Relaxed structures: P-4m2 InGaP2(001) [zincblende (100)] on I-42d CaGeN2(001)

2 cells of InGaP2(001) on 1 of CaGeN2(001), with [110] along [010]; the film is strained by −3.5% and −3.5% in the plane and +3.5% along its normal. The learned potential PET-MAD placed the film on the substrate, for up to three pairs of terminations. DFT then relaxed up to 6 Å on each side of the interface, with the rest of the substrate held and the rest of the film rigid, and the same atoms of each slab alone.

The strained slab of P-4m2 InGaP2(001) [zincblende (100)] alone (8 Ga, 8 In and 16 P atoms), relaxed in r2SCAN+rVV10:
32
Lattice="5.4352 0 0 0 5.4352 0 0 0 34.56" pbc="T T F"
Ga 0.776 1.476 6.607
P 2.315 3.018 6.731
P 4.668 5.372 6.729
In 3.489 1.476 8.418
In 0.769 4.194 8.418
P 2.129 0.115 10.032
P 4.851 2.829 10.032
Ga 0.772 1.472 11.372
Ga 3.49 4.19 11.372
P 4.845 0.118 12.723
P 2.127 2.835 12.723
In 3.487 1.477 14.327
In 0.769 4.194 14.327
P 2.131 0.115 15.93
P 4.849 2.833 15.93
Ga 0.772 1.472 17.282
Ga 3.49 4.19 17.282
P 4.845 0.118 18.633
P 2.127 2.835 18.633
In 3.487 1.477 20.237
In 0.769 4.194 20.237
P 2.131 0.115 21.839
P 4.849 2.833 21.839
Ga 0.772 1.472 23.192
Ga 3.49 4.19 23.192
P 4.844 0.116 24.53
P 2.129 2.838 24.531
In 3.491 1.478 26.145
In 0.77 4.197 26.146
P 1.951 0.301 27.834
P 5.032 2.655 27.835
Ga 3.486 4.191 27.953

The interface (11 Ca, 8 Ga, 11 Ge, 8 In, 22 N and 16 P atoms), relaxed in r2SCAN+rVV10:
76
Lattice="5.4352 0 0 0 5.4352 0 0 0 57.6" pbc="T T F"
N 0.778 1.96 6.908
Ca 2.791 2.735 7.294
Ge 0.262 0.447 7.582
N 1.355 4.582 8.294
N 4.088 0.88 8.384
Ca 0.104 2.784 9.23
Ge 2.734 5.411 9.253
N 3.634 4.009 10.072
N 1.813 1.285 10.209
Ca 5.413 0.003 11.033
Ge 2.728 2.687 11.026
N 4.066 1.784 11.948
N 1.351 3.634 11.875
Ca 2.718 0 12.793
Ge 0 2.718 12.793
N 0.928 1.359 13.676
N 4.507 4.076 13.676
Ge 0 0 14.559
Ca 2.718 2.718 14.559
N 4.076 0.928 15.443
N 1.359 4.507 15.443
Ge 2.718 0 16.326
Ca 0 2.718 16.326
N 1.789 1.359 17.209
N 3.646 4.076 17.209
Ca 0 0 18.093
Ge 2.718 2.718 18.093
N 4.076 1.789 18.976
N 1.359 3.646 18.976
Ca 2.718 0 19.86
Ge 0 2.718 19.86
N 4.487 4.082 20.673
N 0.894 1.389 20.84
Ge 5.344 5.418 21.62
Ca 2.719 2.795 21.712
N 3.898 0.872 22.383
N 1.162 4.562 22.695
Ca 0.058 2.485 23.292
Ge 2.648 5.426 23.453
N 3.531 3.932 24.082
N 1.921 1.304 24.55
Ca 5.371 5.113 24.994
Ge 3.146 2.539 25.256
N 4.821 1.942 25.406
In 0.606 1.708 27.06
P 2.568 2.966 27.723
P 4.887 5.109 27.861
Ga 3.721 1.321 29.125
Ga 1.018 4.143 29.246
P 5.113 2.669 30.527
P 2.403 0.024 30.561
In 1.026 1.336 32.148
In 3.744 4.054 32.148
P 2.388 2.692 33.75
P 5.105 5.41 33.75
Ga 3.747 1.332 35.103
Ga 1.029 4.049 35.103
P 5.102 2.695 36.454
P 2.384 5.412 36.454
In 1.026 1.336 38.058
In 3.744 4.054 38.058
P 2.388 2.692 39.66
P 5.105 5.41 39.66
Ga 3.747 1.332 41.013
Ga 1.029 4.049 41.013
P 5.102 2.695 42.364
P 2.384 5.412 42.364
In 1.026 1.336 43.968
In 3.744 4.054 43.968
P 2.438 2.739 45.578
P 5.056 5.364 45.576
Ga 3.761 1.346 46.955
Ga 1.042 4.069 46.95
P 1.84 0.543 48.24
P 0.235 2.148 48.236
In 0.738 1.049 50.682

The strained slab of P-4m2 InGaP2(001) [zincblende (100)] alone (8 Ga, 8 In and 16 P atoms), relaxed in r2SCAN+rVV10:
32
Lattice="5.4352 0 0 0 5.4352 0 0 0 38.4" pbc="T T F"
In 0.988 1.335 7.52
P 2.636 2.983 7.947
P 4.775 5.123 7.947
Ga 3.705 1.335 9.375
Ga 0.987 4.053 9.375
P 5.072 2.685 10.743
P 2.337 5.42 10.743
In 0.985 1.334 12.346
In 3.703 4.051 12.346
P 2.346 2.69 13.948
P 5.064 5.408 13.948
Ga 3.706 1.329 15.301
Ga 0.988 4.047 15.301
P 5.06 2.692 16.652
P 2.343 5.41 16.652
In 0.985 1.334 18.256
In 3.703 4.051 18.256
P 2.346 2.69 19.858
P 5.064 5.408 19.858
Ga 3.706 1.329 21.211
Ga 0.988 4.047 21.211
P 5.06 2.692 22.562
P 2.343 5.41 22.562
In 0.985 1.334 24.166
In 3.703 4.051 24.166
P 2.397 2.737 25.776
P 5.015 5.362 25.775
Ga 1.001 4.066 27.149
Ga 3.719 1.344 27.154
P 1.798 0.54 28.439
P 0.194 2.146 28.434
In 0.697 1.047 30.88
